Relaxed structures from a DFT study of Zr on Mo's site at the coherent twin boundary on (112) in Mo (Im-3m)

They can include metastable forms and reference structures, such as a clean host or a free molecule. Learned potentials proposed many of the starting structures, and made any amorphous part.

A guest at one site (Mo167Zr), relaxed in r2SCAN with the slip held:
168
Lattice="0 -8.9119 0 8.1861 4.4559 0 0 0 36.1514" pbc="T T T"
Mo 0.907 -6.684 1.22
Mo 3.639 -6.684 1.217
Mo 0.909 -2.228 1.218
Mo 3.637 -2.228 1.219
Mo 6.363 -2.228 1.217
Mo 6.365 2.228 1.219
Mo 2.726 -4.456 2.503
Mo 5.46 -4.453 2.501
Mo 8.185 -4.455 2.504
Mo 2.726 0 2.503
Mo 5.46 -0.003 2.501
Mo 8.185 -0.001 2.504
Mo 1.826 -6.684 3.785
Mo 1.822 -2.228 3.795
Mo 4.549 -2.228 3.799
Mo 7.284 -2.228 3.802
Mo 4.55 2.228 3.789
Mo 7.28 2.228 3.791
Mo 3.654 -4.461 5.06
Mo 6.37 -4.462 5.071
Mo 0.92 -4.45 5.069
Mo 0.92 -0.006 5.069
Mo 3.654 0.005 5.06
Mo 6.37 0.006 5.071
Mo 8.165 -2.228 6.322
Mo 2.723 -6.684 6.351
Mo 2.716 -2.228 6.371
Mo 5.438 -2.228 6.361
Mo 5.451 2.228 6.352
Mo 8.166 2.228 6.359
Mo 4.553 -4.461 7.617
Mo 7.267 -4.462 7.616
Mo 1.845 -4.414 7.595
Mo 1.845 -0.042 7.595
Mo 4.553 0.005 7.617
Mo 7.267 0.006 7.616
Zr 0.881 -6.684 8.986
Mo 3.704 -6.684 8.986
Mo 0.894 -2.228 8.986
Mo 3.636 -2.228 8.986
Mo 6.272 -2.228 8.986
Mo 6.366 2.228 8.986
Mo 4.553 -4.461 10.355
Mo 7.267 -4.462 10.356
Mo 1.845 -4.414 10.377
Mo 1.845 -0.042 10.377
Mo 4.553 0.005 10.355
Mo 7.267 0.006 10.356
Mo 2.723 -6.684 11.621
Mo 2.716 -2.228 11.601
Mo 5.438 -2.228 11.611
Mo 5.451 2.228 11.62
Mo 8.166 2.228 11.613
Mo 8.165 -2.228 11.65
Mo 3.654 -4.461 12.912
Mo 6.37 -4.462 12.901
Mo 0.92 -4.45 12.903
Mo 0.92 -0.006 12.903
Mo 3.654 0.005 12.912
Mo 6.37 0.006 12.901
Mo 1.826 -6.684 14.187
Mo 1.822 -2.228 14.177
Mo 4.549 -2.228 14.173
Mo 7.284 -2.228 14.17
Mo 4.55 2.228 14.183
Mo 7.28 2.228 14.181
Mo 2.726 -4.456 15.469
Mo 5.46 -4.453 15.471
Mo 8.185 -4.455 15.468
Mo 2.726 0 15.469
Mo 5.46 -0.003 15.471
Mo 8.185 -0.001 15.468
Mo 0.907 -6.684 16.752
Mo 3.639 -6.684 16.755
Mo 0.909 -2.228 16.754
Mo 3.637 -2.228 16.753
Mo 6.363 -2.228 16.755
Mo 6.365 2.228 16.753
Mo 1.819 -4.456 18.037
Mo 4.547 -4.456 18.038
Mo 7.278 -4.456 18.037
Mo 1.819 0 18.037
Mo 4.547 0 18.038
Mo 7.278 0 18.037
Mo 0 -6.684 19.319
Mo 2.729 -6.684 19.319
Mo 0 -2.228 19.318
Mo 2.73 -2.228 19.319
Mo 5.459 -2.228 19.319
Mo 5.458 2.228 19.32
Mo 0.912 -4.456 20.604
Mo 3.641 -4.456 20.604
Mo 6.368 -4.456 20.604
Mo 0.912 0 20.604
Mo 3.641 0 20.604
Mo 6.368 0 20.604
Mo 1.815 -6.684 21.892
Mo 1.815 -2.228 21.892
Mo 4.544 -2.228 21.893
Mo 7.273 -2.228 21.892
Mo 4.544 2.228 21.893
Mo 7.273 2.228 21.893
Mo 2.72 -4.456 23.171
Mo 5.449 -4.456 23.17
Mo 8.178 -4.456 23.17
Mo 2.72 0 23.171
Mo 5.449 0 23.17
Mo 8.178 0 23.17
Mo 0.917 -6.684 24.456
Mo 3.646 -6.684 24.456
Mo 0.917 -2.228 24.455
Mo 3.646 -2.228 24.455
Mo 6.374 -2.228 24.456
Mo 6.374 2.228 24.455
Mo 1.817 -4.456 25.707
Mo 4.545 -4.456 25.708
Mo 7.274 -4.456 25.707
Mo 1.817 0 25.707
Mo 4.545 0 25.708
Mo 7.274 0 25.707
Mo 0.013 -6.684 27.062
Mo 2.741 -6.684 27.062
Mo 0.013 -2.228 27.062
Mo 2.742 -2.228 27.062
Mo 5.471 -2.228 27.062
Mo 5.47 2.228 27.062
Mo 1.817 -4.456 28.416
Mo 4.545 -4.456 28.415
Mo 7.274 -4.456 28.416
Mo 1.817 0 28.416
Mo 4.545 0 28.415
Mo 7.274 0 28.416
Mo 0.917 -6.684 29.667
Mo 3.646 -6.684 29.668
Mo 0.917 -2.228 29.668
Mo 3.646 -2.228 29.668
Mo 6.374 -2.228 29.668
Mo 6.374 2.228 29.668
Mo 2.72 -4.456 30.953
Mo 5.449 -4.456 30.953
Mo 8.178 -4.456 30.953
Mo 2.72 0 30.953
Mo 5.449 0 30.953
Mo 8.178 0 30.953
Mo 1.815 -6.684 32.231
Mo 1.815 -2.228 32.231
Mo 4.544 -2.228 32.23
Mo 7.273 -2.228 32.232
Mo 4.544 2.228 32.23
Mo 7.273 2.228 32.231
Mo 0.912 -4.456 33.519
Mo 3.641 -4.456 33.52
Mo 6.368 -4.456 33.519
Mo 0.912 0 33.519
Mo 3.641 0 33.52
Mo 6.368 0 33.519
Mo 0 -6.684 34.804
Mo 2.729 -6.684 34.804
Mo 0 -2.228 34.805
Mo 2.73 -2.228 34.804
Mo 5.459 -2.228 34.805
Mo 5.458 2.228 34.804
Mo 1.819 -4.456 36.086
Mo 4.547 -4.456 36.086
Mo 7.278 -4.456 36.086
Mo 1.819 0 36.086
Mo 4.547 0 36.086
Mo 7.278 0 36.086

A guest at one site (Mo167Zr), relaxed in r2SCAN with the slip held:
168
Lattice="0 -8.9119 0 8.1861 4.4559 0 0 0 36.1514" pbc="T T T"
Mo 0.906 -6.685 1.22
Mo 3.635 -6.684 1.217
Mo 0.906 -2.227 1.22
Mo 3.635 -2.228 1.217
Mo 6.369 -2.23 1.217
Mo 6.369 2.23 1.217
Mo 2.725 -4.456 2.504
Mo 5.452 -4.456 2.509
Mo 0.003 0 2.514
Mo 2.73 0 2.494
Mo 5.453 0 2.501
Mo 8.185 0 2.5
Mo 1.824 -6.679 3.79
Mo 1.824 -2.233 3.79
Mo 4.558 -2.224 3.784
Mo 7.275 -2.224 3.791
Mo 4.558 2.224 3.784
Mo 7.275 2.224 3.791
Mo 0.904 0 5.042
Mo 0.909 -4.456 5.069
Mo 3.643 -4.456 5.081
Mo 6.373 -4.456 5.073
Mo 3.649 0 5.074
Mo 6.386 0 5.06
Mo 2.744 -6.647 6.342
Mo 2.744 -2.265 6.342
Mo 5.453 -2.229 6.357
Mo 8.18 -2.228 6.368
Mo 5.453 2.229 6.357
Mo 8.18 2.228 6.368
Mo 1.842 -4.456 7.628
Mo 4.579 -4.456 7.622
Mo 7.234 -4.456 7.623
Mo 4.655 0 7.61
Mo 7.284 0 7.601
Zr 1.876 0 7.695
Mo 3.634 -6.659 9.012
Mo 0.884 -6.603 9.021
Mo 0.884 -2.308 9.021
Mo 3.634 -2.253 9.012
Mo 6.358 -2.226 8.999
Mo 6.358 2.226 8.999
Mo 4.548 -4.456 10.341
Mo 7.297 -4.456 10.339
Mo 4.517 0 10.334
Mo 1.813 -4.456 10.368
Mo 7.254 0 10.352
Mo 1.802 0 10.452
Mo 2.721 -6.672 11.62
Mo 2.721 -2.239 11.62
Mo 5.447 -2.23 11.609
Mo 8.161 -2.218 11.621
Mo 5.447 2.23 11.609
Mo 8.161 2.218 11.621
Mo 0.907 -4.456 12.902
Mo 3.644 -4.456 12.895
Mo 6.37 -4.456 12.895
Mo 0.916 0 12.895
Mo 3.655 0 12.905
Mo 6.361 0 12.898
Mo 1.822 -6.683 14.18
Mo 1.822 -2.229 14.18
Mo 4.55 -2.229 14.178
Mo 7.279 -2.232 14.176
Mo 4.55 2.229 14.178
Mo 7.279 2.232 14.176
Mo 2.726 -4.456 15.467
Mo 5.455 -4.456 15.465
Mo 8.182 -4.456 15.473
Mo 2.725 0 15.465
Mo 5.458 0 15.467
Mo 8.182 0 15.465
Mo 0.909 -6.683 16.753
Mo 3.639 -6.684 16.751
Mo 0.909 -2.229 16.753
Mo 3.639 -2.228 16.751
Mo 6.366 -2.227 16.753
Mo 6.366 2.227 16.753
Mo 1.821 -4.456 18.033
Mo 4.55 -4.456 18.035
Mo 7.279 -4.456 18.032
Mo 1.822 0 18.037
Mo 4.549 0 18.034
Mo 7.278 0 18.034
Mo 0.004 -6.684 19.317
Mo 2.733 -6.684 19.317
Mo 0.004 -2.228 19.317
Mo 2.733 -2.228 19.317
Mo 5.462 -2.229 19.316
Mo 5.462 2.229 19.316
Mo 0.915 -4.456 20.602
Mo 3.644 -4.456 20.601
Mo 6.372 -4.456 20.603
Mo 0.915 0 20.6
Mo 3.645 0 20.602
Mo 6.372 0 20.602
Mo 1.819 -6.684 21.89
Mo 1.819 -2.228 21.89
Mo 4.547 -2.228 21.891
Mo 7.277 -2.228 21.89
Mo 4.547 2.228 21.891
Mo 7.277 2.228 21.89
Mo 2.724 -4.456 23.168
Mo 5.453 -4.456 23.167
Mo 8.182 -4.456 23.169
Mo 2.724 0 23.168
Mo 5.454 0 23.168
Mo 8.182 0 23.168
Mo 0.921 -6.684 24.453
Mo 3.65 -6.684 24.452
Mo 0.921 -2.228 24.453
Mo 3.65 -2.228 24.452
Mo 6.378 -2.228 24.453
Mo 6.378 2.228 24.453
Mo 1.822 -4.456 25.705
Mo 4.549 -4.456 25.705
Mo 7.277 -4.456 25.705
Mo 1.822 0 25.706
Mo 4.549 0 25.705
Mo 7.279 0 25.707
Mo 0.013 -6.684 27.059
Mo 2.741 -6.684 27.06
Mo 0.013 -2.228 27.059
Mo 2.741 -2.228 27.06
Mo 5.47 -2.228 27.059
Mo 5.47 2.228 27.059
Mo 1.809 -4.456 28.413
Mo 4.54 -4.456 28.413
Mo 7.269 -4.456 28.414
Mo 1.81 0 28.415
Mo 4.541 0 28.414
Mo 7.268 0 28.415
Mo 0.912 -6.684 29.667
Mo 3.64 -6.684 29.665
Mo 0.912 -2.228 29.667
Mo 3.64 -2.228 29.665
Mo 6.369 -2.228 29.666
Mo 6.369 2.228 29.666
Mo 2.715 -4.456 30.952
Mo 5.443 -4.456 30.951
Mo 8.173 -4.456 30.953
Mo 2.716 0 30.951
Mo 5.443 0 30.951
Mo 8.173 0 30.952
Mo 1.81 -6.684 32.228
Mo 1.81 -2.228 32.228
Mo 4.54 -2.228 32.23
Mo 7.267 -2.228 32.229
Mo 4.54 2.228 32.23
Mo 7.267 2.228 32.229
Mo 0.906 -4.456 33.518
Mo 3.635 -4.456 33.517
Mo 6.365 -4.456 33.518
Mo 0.906 0 33.516
Mo 3.634 0 33.518
Mo 6.364 0 33.517
Mo 2.725 -6.684 34.803
Mo 2.725 -2.228 34.803
Mo 5.452 -2.227 34.801
Mo 8.184 -2.228 34.802
Mo 5.452 2.227 34.801
Mo 8.184 2.228 34.802
Mo 1.817 -4.456 36.085
Mo 4.545 -4.456 36.086
Mo 7.271 -4.456 36.084
Mo 1.816 0 36.089
Mo 4.547 0 36.085
Mo 7.272 0 36.085

A guest at one site (Mo167Zr), relaxed in r2SCAN with the slip held:
168
Lattice="0 -8.9119 0 8.1861 4.4559 0 0 0 36.1514" pbc="T T T"
Mo 0.915 -6.684 1.21
Mo 3.639 -6.684 1.215
Mo 0.909 -2.228 1.222
Mo 3.636 -2.228 1.225
Mo 6.372 -2.228 1.227
Mo 6.367 2.228 1.218
Mo 2.732 -4.459 2.496
Mo 5.45 -4.461 2.503
Mo 0 -4.449 2.503
Mo 0 -0.007 2.503
Mo 2.732 0.003 2.496
Mo 5.45 0.005 2.503
Mo 1.826 -6.684 3.788
Mo 1.819 -2.228 3.806
Mo 4.542 -2.228 3.796
Mo 7.264 -2.228 3.752
Mo 4.549 2.228 3.787
Mo 7.264 2.228 3.793
Mo 3.642 -4.456 5.075
Mo 6.36 -4.468 5.076
Mo 0.929 -4.413 5.057
Mo 0.929 -0.043 5.057
Mo 3.642 0 5.075
Mo 6.36 0.012 5.076
Mo 2.758 -6.684 6.366
Mo 2.731 -2.228 6.38
Mo 5.394 -2.228 6.372
Zr 8.166 -2.228 6.386
Mo 5.424 2.228 6.362
Mo 8.175 2.228 6.374
Mo 4.546 -4.456 7.636
Mo 1.834 -4.443 7.64
Mo 1.834 -0.012 7.64
Mo 4.546 0 7.636
Mo 7.252 -4.506 7.662
Mo 7.252 0.05 7.662
Mo 0.917 -6.684 9.046
Mo 3.626 -6.684 8.996
Mo 0.911 -2.228 9.007
Mo 3.629 -2.228 9.007
Mo 6.351 -2.228 9.015
Mo 6.357 2.228 8.978
Mo 1.831 -4.451 10.363
Mo 4.556 -4.458 10.352
Mo 7.29 -4.453 10.37
Mo 1.831 -0.005 10.363
Mo 4.556 0.003 10.352
Mo 7.29 -0.003 10.37
Mo -0.001 -6.684 11.625
Mo 2.729 -6.684 11.612
Mo 2.726 -2.228 11.61
Mo 5.456 -2.228 11.606
Mo 5.456 2.228 11.606
Mo 8.179 2.228 11.607
Mo 0.926 -4.456 12.899
Mo 3.654 -4.456 12.897
Mo 6.379 -4.456 12.896
Mo 0.926 0 12.899
Mo 3.654 0 12.897
Mo 6.379 0 12.896
Mo 1.828 -6.684 14.177
Mo 1.825 -2.228 14.175
Mo 4.555 -2.228 14.174
Mo 7.284 -2.228 14.174
Mo 4.555 2.228 14.175
Mo 7.283 2.228 14.174
Mo 0 -4.456 15.465
Mo 2.73 -4.456 15.465
Mo 5.458 -4.456 15.465
Mo 0 0 15.465
Mo 2.73 0 15.465
Mo 5.458 0 15.465
Mo 0.909 -6.684 16.749
Mo 3.638 -6.684 16.749
Mo 0.91 -2.228 16.749
Mo 3.638 -2.228 16.749
Mo 6.366 -2.228 16.75
Mo 6.366 2.228 16.749
Mo 1.819 -4.456 18.032
Mo 4.548 -4.456 18.032
Mo 7.277 -4.456 18.032
Mo 1.819 0 18.032
Mo 4.548 0 18.032
Mo 7.277 0 18.032
Mo 2.728 -6.684 19.315
Mo 2.728 -2.228 19.315
Mo 5.457 -2.228 19.314
Mo 8.185 -2.228 19.315
Mo 5.457 2.228 19.314
Mo 8.185 2.228 19.314
Mo 0.908 -4.456 20.6
Mo 3.637 -4.456 20.6
Mo 6.366 -4.456 20.6
Mo 0.908 0 20.6
Mo 3.637 0 20.6
Mo 6.366 0 20.6
Mo 1.811 -6.684 21.889
Mo 1.811 -2.228 21.889
Mo 4.54 -2.228 21.889
Mo 7.268 -2.228 21.889
Mo 4.54 2.228 21.889
Mo 7.269 2.228 21.889
Mo 2.715 -4.456 23.166
Mo 5.444 -4.456 23.167
Mo 8.173 -4.456 23.166
Mo 2.715 0 23.166
Mo 5.444 0 23.167
Mo 8.173 0 23.166
Mo 0.911 -6.684 24.452
Mo 3.64 -6.684 24.451
Mo 0.911 -2.228 24.452
Mo 3.64 -2.228 24.451
Mo 6.369 -2.228 24.452
Mo 6.369 2.228 24.452
Mo 1.81 -4.456 25.704
Mo 4.538 -4.456 25.704
Mo 7.267 -4.456 25.704
Mo 1.81 0 25.704
Mo 4.538 0 25.704
Mo 7.267 0 25.704
Mo 0.007 -6.684 27.059
Mo 2.735 -6.684 27.059
Mo 0.006 -2.228 27.058
Mo 2.735 -2.228 27.059
Mo 5.464 -2.228 27.058
Mo 5.464 2.228 27.058
Mo 1.818 -4.456 28.412
Mo 4.547 -4.456 28.413
Mo 7.275 -4.456 28.413
Mo 1.818 0 28.412
Mo 4.547 0 28.413
Mo 7.275 0 28.413
Mo 0.92 -6.684 29.666
Mo 3.648 -6.684 29.666
Mo 0.919 -2.228 29.666
Mo 3.647 -2.228 29.666
Mo 6.377 -2.228 29.667
Mo 6.377 2.228 29.666
Mo 2.725 -4.455 30.952
Mo 5.452 -4.456 30.951
Mo 8.182 -4.456 30.951
Mo 2.725 -0.001 30.952
Mo 5.452 0 30.951
Mo 8.182 0 30.951
Mo 1.819 -6.684 32.229
Mo 1.82 -2.228 32.229
Mo 4.549 -2.228 32.23
Mo 7.276 -2.228 32.228
Mo 4.548 2.228 32.229
Mo 7.277 2.228 32.23
Mo 0.915 -4.456 33.518
Mo 3.643 -4.456 33.517
Mo 6.374 -4.456 33.517
Mo 0.915 0 33.518
Mo 3.643 0 33.517
Mo 6.374 0 33.517
Mo 0.003 -6.684 34.805
Mo 2.735 -6.684 34.802
Mo 0.005 -2.228 34.803
Mo 2.733 -2.228 34.802
Mo 5.459 -2.228 34.801
Mo 5.461 2.228 34.802
Mo 1.822 -4.456 36.085
Mo 4.554 -4.454 36.084
Mo 7.279 -4.455 36.088
Mo 1.822 0 36.085
Mo 4.554 -0.002 36.084
Mo 7.279 -0.001 36.088

A guest at one site (Mo167Zr), relaxed in r2SCAN with the slip held:
168
Lattice="0 -8.9119 0 8.1861 4.4559 0 0 0 36.1514" pbc="T T T"
Zr 0.91 -6.684 1.233
Mo 3.687 -6.684 1.23
Mo 0.91 -2.228 1.233
Mo 3.654 -2.228 1.241
Mo 6.319 -2.228 1.234
Mo 6.35 2.228 1.224
Mo 5.459 -4.456 2.531
Mo 2.743 -4.445 2.533
Mo 2.743 -0.01 2.533
Mo 5.459 0 2.531
Mo 8.169 0.045 2.546
Mo 8.169 4.411 2.546
Mo 1.84 -2.228 3.824
Mo 4.555 -2.228 3.831
Mo 7.278 -2.228 3.833
Mo 4.564 2.228 3.821
Mo 7.286 2.228 3.812
Mo 1.841 -6.684 3.863
Mo 3.656 -4.45 5.105
Mo 6.374 -4.453 5.11
Mo 0.92 -4.449 5.105
Mo 0.92 -0.006 5.105
Mo 3.656 -0.006 5.105
Mo 6.374 -0.003 5.11
Mo 2.723 -6.684 6.381
Mo 2.725 -2.228 6.392
Mo 5.453 -2.228 6.395
Mo 8.177 -2.228 6.398
Mo 5.457 2.228 6.383
Mo 8.184 2.228 6.387
Mo 1.825 -4.457 7.641
Mo 4.551 -4.457 7.645
Mo 7.281 -4.456 7.645
Mo 1.825 0.001 7.641
Mo 4.551 0.002 7.645
Mo 7.281 0 7.645
Mo 0.903 -6.684 8.996
Mo 3.632 -6.684 9.001
Mo 0.899 -2.228 8.998
Mo 3.628 -2.228 8.998
Mo 6.357 -2.228 9
Mo 6.358 2.228 9
Mo 1.824 -4.455 10.353
Mo 4.554 -4.456 10.356
Mo 7.283 -4.456 10.354
Mo 1.824 -0.001 10.353
Mo 4.554 0 10.356
Mo 7.283 0 10.354
Mo 2.724 -6.684 11.605
Mo 2.724 -2.228 11.605
Mo 5.452 -2.228 11.606
Mo 8.181 -2.228 11.605
Mo 5.453 2.228 11.606
Mo 8.181 2.228 11.606
Mo 0.921 -4.456 12.891
Mo 3.649 -4.456 12.891
Mo 6.378 -4.456 12.892
Mo 0.921 0 12.891
Mo 3.649 0 12.891
Mo 6.378 0 12.892
Mo 1.825 -6.684 14.168
Mo 1.825 -2.228 14.169
Mo 4.553 -2.228 14.169
Mo 7.282 -2.228 14.169
Mo 4.554 2.228 14.169
Mo 7.282 2.228 14.169
Mo 0 -4.456 15.458
Mo 2.728 -4.456 15.458
Mo 5.457 -4.456 15.458
Mo 0 0 15.458
Mo 2.728 0 15.458
Mo 5.457 0 15.458
Mo 0.909 -6.684 16.743
Mo 3.638 -6.684 16.743
Mo 0.91 -2.228 16.743
Mo 3.638 -2.228 16.743
Mo 6.367 -2.228 16.743
Mo 6.367 2.228 16.743
Mo 1.819 -4.456 18.026
Mo 4.548 -4.456 18.026
Mo 7.277 -4.456 18.026
Mo 1.819 0 18.026
Mo 4.548 0 18.026
Mo 7.277 0 18.026
Mo 0 -6.684 19.308
Mo 2.729 -6.684 19.308
Mo 0 -2.228 19.308
Mo 2.729 -2.228 19.308
Mo 5.458 -2.228 19.308
Mo 5.458 2.228 19.308
Mo 0.91 -4.456 20.593
Mo 3.639 -4.456 20.593
Mo 6.368 -4.456 20.594
Mo 0.91 0 20.593
Mo 3.639 0 20.593
Mo 6.368 0 20.594
Mo 1.813 -6.684 21.883
Mo 1.814 -2.228 21.883
Mo 4.542 -2.228 21.882
Mo 7.271 -2.228 21.882
Mo 4.542 2.228 21.882
Mo 7.271 2.228 21.883
Mo 2.718 -4.456 23.16
Mo 5.447 -4.456 23.16
Mo 8.175 -4.456 23.16
Mo 2.718 0 23.16
Mo 5.447 0 23.16
Mo 8.175 0 23.16
Mo 0.914 -6.684 24.446
Mo 3.643 -6.684 24.445
Mo 0.914 -2.228 24.446
Mo 3.643 -2.228 24.446
Mo 6.371 -2.228 24.446
Mo 6.372 2.228 24.446
Mo 1.813 -4.456 25.698
Mo 4.541 -4.456 25.698
Mo 7.27 -4.456 25.697
Mo 1.813 0 25.698
Mo 4.541 0 25.698
Mo 7.27 0 25.697
Mo 0.008 -6.684 27.051
Mo 2.736 -6.684 27.052
Mo 0.009 -2.228 27.053
Mo 2.738 -2.228 27.052
Mo 5.467 -2.228 27.052
Mo 5.466 2.228 27.052
Mo 1.813 -4.457 28.407
Mo 4.542 -4.456 28.405
Mo 7.272 -4.456 28.406
Mo 1.813 0.001 28.407
Mo 4.542 0.001 28.405
Mo 7.272 0 28.406
Mo 0.913 -6.684 29.661
Mo 3.644 -6.684 29.658
Mo 0.915 -2.228 29.659
Mo 3.643 -2.228 29.659
Mo 6.369 -2.228 29.658
Mo 6.372 2.228 29.66
Mo 2.718 -4.456 30.944
Mo 5.449 -4.454 30.944
Mo 8.175 -4.455 30.947
Mo 2.718 0 30.944
Mo 5.449 -0.002 30.944
Mo 8.175 -0.001 30.947
Mo 1.817 -6.684 32.215
Mo 1.811 -2.228 32.227
Mo 4.538 -2.228 32.23
Mo 7.272 -2.228 32.232
Mo 4.541 2.228 32.218
Mo 7.27 2.228 32.223
Mo 3.642 -4.459 33.506
Mo 6.36 -4.462 33.511
Mo 0.909 -4.45 33.511
Mo 0.909 -0.006 33.511
Mo 3.642 0.003 33.506
Mo 6.36 0.006 33.511
Mo 2.734 -6.684 34.791
Mo 2.725 -2.228 34.813
Mo 5.447 -2.228 34.803
Mo 8.17 -2.228 34.757
Mo 5.455 2.228 34.793
Mo 8.171 2.228 34.8
Mo 4.547 -4.456 36.088
Mo 7.263 -4.466 36.087
Mo 1.836 -4.412 36.071
Mo 1.836 -0.044 36.071
Mo 4.547 0 36.088
Mo 7.263 0.01 36.087

A guest at one site (Mo167Zr), relaxed in r2SCAN with the slip held:
168
Lattice="0 -8.9119 0 8.1861 4.4559 0 0 0 36.1514" pbc="T T T"
Mo 3.652 -6.674 1.246
Mo 3.652 -2.238 1.246
Mo 6.368 -2.228 1.244
Mo 6.368 2.228 1.244
Mo 0.893 -6.639 1.261
Mo 0.893 -2.272 1.261
Mo 0.004 -4.456 2.522
Mo 2.744 -4.456 2.535
Mo 5.459 -4.456 2.541
Mo 8.181 -4.456 2.543
Mo 5.467 0 2.531
Mo 2.745 0 2.575
Mo 1.825 -6.678 3.826
Mo 1.825 -2.234 3.826
Mo 4.562 -2.234 3.826
Mo 7.279 -2.231 3.832
Mo 4.562 2.234 3.826
Mo 7.279 2.231 3.832
Mo 0.923 -4.456 5.1
Mo 3.65 -4.456 5.104
Mo 6.379 -4.456 5.109
Mo 0.917 0 5.11
Mo 3.649 0 5.094
Mo 6.382 0 5.097
Mo 2.724 -6.684 6.388
Mo 2.724 -2.228 6.388
Mo 5.45 -2.227 6.391
Mo 8.182 -2.228 6.392
Mo 5.45 2.227 6.391
Mo 8.182 2.228 6.392
Mo 1.824 -4.456 7.643
Mo 4.554 -4.456 7.642
Mo 7.28 -4.456 7.644
Mo 1.828 0 7.639
Mo 4.554 0 7.644
Mo 7.281 0 7.643
Mo 0.901 -6.685 8.997
Mo 3.628 -6.684 8.998
Mo 0.901 -2.227 8.997
Mo 3.628 -2.228 8.998
Mo 6.358 -2.228 8.999
Mo 6.358 2.228 8.999
Mo 1.826 -4.456 10.352
Mo 4.554 -4.456 10.352
Mo 7.283 -4.456 10.353
Mo 1.825 0 10.352
Mo 4.555 0 10.352
Mo 7.284 0 10.352
Mo 2.725 -6.684 11.604
Mo 2.725 -2.227 11.604
Mo 5.453 -2.228 11.604
Mo 8.182 -2.228 11.604
Mo 5.453 2.228 11.604
Mo 8.182 2.228 11.604
Mo 0.921 -4.456 12.89
Mo 3.649 -4.456 12.889
Mo 6.378 -4.456 12.889
Mo 0.921 0 12.89
Mo 3.649 0 12.89
Mo 6.378 0 12.89
Mo 1.825 -6.684 14.167
Mo 1.825 -2.228 14.167
Mo 4.554 -2.228 14.167
Mo 7.282 -2.228 14.167
Mo 4.554 2.228 14.167
Mo 7.282 2.228 14.167
Mo -0.001 -4.456 15.456
Mo 2.728 -4.456 15.456
Mo 5.457 -4.456 15.456
Mo -0.001 0 15.456
Mo 2.728 0 15.456
Mo 5.457 0 15.456
Mo 0.909 -6.684 16.741
Mo 3.638 -6.684 16.741
Mo 0.909 -2.228 16.741
Mo 3.638 -2.228 16.741
Mo 6.367 -2.228 16.741
Mo 6.367 2.228 16.741
Mo 1.819 -4.456 18.024
Mo 4.548 -4.456 18.024
Mo 7.276 -4.456 18.024
Mo 1.819 0 18.024
Mo 4.548 0 18.024
Mo 7.277 0 18.024
Mo 0 -6.684 19.307
Mo 2.729 -6.684 19.307
Mo 0 -2.228 19.307
Mo 2.729 -2.228 19.307
Mo 5.458 -2.228 19.307
Mo 5.458 2.228 19.307
Mo 0.91 -4.456 20.591
Mo 3.639 -4.456 20.591
Mo 6.367 -4.456 20.591
Mo 0.91 0 20.591
Mo 3.639 0 20.592
Mo 6.368 0 20.591
Mo 1.813 -6.684 21.881
Mo 1.813 -2.228 21.881
Mo 4.542 -2.228 21.881
Mo 7.271 -2.228 21.88
Mo 4.542 2.228 21.881
Mo 7.271 2.228 21.88
Mo 2.717 -4.456 23.158
Mo 5.446 -4.456 23.158
Mo 8.175 -4.456 23.158
Mo 2.717 0 23.158
Mo 5.447 0 23.158
Mo 8.175 0 23.158
Mo 0.914 -6.684 24.444
Mo 3.643 -6.684 24.443
Mo 0.914 -2.227 24.444
Mo 3.643 -2.228 24.443
Mo 6.371 -2.228 24.444
Mo 6.371 2.228 24.444
Mo 1.812 -4.456 25.695
Mo 4.54 -4.456 25.695
Mo 7.269 -4.456 25.696
Mo 1.813 0 25.696
Mo 4.542 0 25.695
Mo 7.271 0 25.696
Mo 0.01 -6.684 27.049
Mo 0.01 -2.228 27.049
Mo 5.466 -2.228 27.048
Mo 5.466 2.228 27.048
Mo 2.737 -6.685 27.05
Mo 2.737 -2.227 27.05
Mo 1.814 -4.456 28.405
Mo 4.543 -4.456 28.405
Mo 7.27 -4.456 28.403
Mo 1.81 0 28.408
Mo 4.544 0 28.404
Mo 7.27 0 28.406
Mo 0.914 -6.684 29.66
Mo 3.643 -6.684 29.656
Mo 0.914 -2.228 29.66
Mo 3.643 -2.228 29.656
Mo 6.374 -2.229 29.657
Mo 6.374 2.229 29.657
Mo 2.716 -4.456 30.948
Mo 2.721 0 30.938
Mo 5.445 0 30.939
Mo 8.174 0 30.943
Mo 5.443 -4.456 30.95
Mo 8.175 -4.456 30.954
Mo 1.813 -6.678 32.221
Mo 1.813 -2.234 32.221
Mo 4.545 -2.225 32.216
Mo 7.263 -2.222 32.221
Mo 4.545 2.225 32.216
Mo 7.263 2.222 32.221
Mo 0.894 -4.456 33.513
Mo 3.635 -4.456 33.526
Mo 6.357 -4.456 33.517
Mo 0.893 0 33.473
Mo 3.643 0 33.504
Mo 6.365 0 33.506
Mo 2.745 -6.639 34.786
Mo 2.745 -2.272 34.786
Mo 5.456 -2.228 34.803
Mo 8.172 -2.218 34.802
Mo 5.456 2.228 34.803
Mo 8.172 2.218 34.802
Mo 1.819 -4.456 36.1
Mo 4.563 -4.456 36.107
Mo 7.228 -4.456 36.103
Zr 1.819 0 36.1
Mo 4.596 0 36.096
Mo 7.261 0 36.092
